Relaxed structures from a DFT study of the aqueous oxidation of the Si-H bond of SiF3-H by H2O2; 3 further explicit waters, multistep oxidation

They can include metastable forms and fragments. Learned potentials proposed many of the starting structures.

The reactants' complex (3 F, 9 H, 5 O and 1 Si atoms, singlet), relaxed in B3LYP-D4 in a continuum of water:
18
pbc="F F F"
F 3.025 0.112 -1.453
Si 1.893 0.731 -0.495
F 0.646 0.952 -1.464
F 2.477 2.191 -0.18
H 1.793 -0.082 0.696
O -0.013 1.716 1.105
O -0.284 0.847 2.223
O -1.273 -1.178 0.693
O 0.753 -1.853 -1.01
O -2.407 1.246 -0.043
H -0.892 1.741 0.631
H -0.583 0.007 1.782
H -1.715 -1.956 1.065
H -0.585 -1.522 0.071
H 1.297 -2.615 -0.757
H 0.506 -2.019 -1.934
H -2.459 1.385 -1.001
H -2.178 0.296 0.07

The products' complex (3 F, 9 H, 5 O and 1 Si atoms, singlet), relaxed in B3LYP-D4 in a continuum of water:
18
pbc="F F F"
F 1.56 0.336 -0.317
Si 0.692 -0.331 -1.644
F -0.127 -0.99 -2.986
F 2.057 -0.213 -2.541
H -0.045 -2.407 -1.218
O 0.372 0.737 1.972
O 0.437 -1.716 -0.739
O -0.346 0.981 -1.586
O -0.388 -1.672 1.867
O -1.43 1.989 0.714
H 0.999 0.674 1.202
H -0.411 1.298 1.576
H -0.076 -1.803 0.935
H -1.348 2.955 0.751
H 0.026 -0.242 2.058
H -1.024 0.968 -2.279
H 0.135 -2.283 2.41
H -1.082 1.721 -0.175

An intermediate (3 F, 9 H, 5 O and 1 Si atoms, singlet), relaxed in B3LYP-D4 in a continuum of water:
18
pbc="F F F"
F 0.357 1.636 0.705
Si 1.378 1.15 -0.595
F 2.299 0.563 -1.88
F 2.589 0.865 0.466
H 1.229 2.471 -1.219
O -1.291 0.023 3.069
O 0.048 0.541 3.147
O -1.786 -0.682 0.451
O 0.565 -2.002 -2.591
O 0.285 -0.159 -0.843
H -1.838 0.756 3.411
H 0.553 -1.671 -3.504
H -1.674 -0.417 1.397
H -0.59 -0.339 -0.282
H -0.179 -2.625 -2.54
H -2.545 -0.172 0.125
H 0.419 -0.875 -1.569
H 0.181 0.937 2.251

An intermediate (3 F, 9 H, 5 O and 1 Si atoms, singlet), relaxed in B3LYP-D4 in a continuum of water:
18
pbc="F F F"
F -3.216 -0.302 -1.245
Si -1.711 0.182 -1.658
F -2.065 0.071 -3.302
F -0.689 -1.103 -1.745
H -1.28 1.587 -1.808
O -1.289 0.476 0.072
O -1.471 -0.607 1.013
O 0.523 1.939 0.955
O 2.441 0.342 1.155
O 0.948 -1.815 0.476
H -0.269 1.343 0.582
H 1.162 -2.718 0.759
H 1.363 1.309 1.058
H 0.273 2.263 1.839
H 2.018 -0.511 0.877
H 3.138 0.519 0.503
H -0.615 -1.099 0.94
H 0.739 -1.876 -0.473
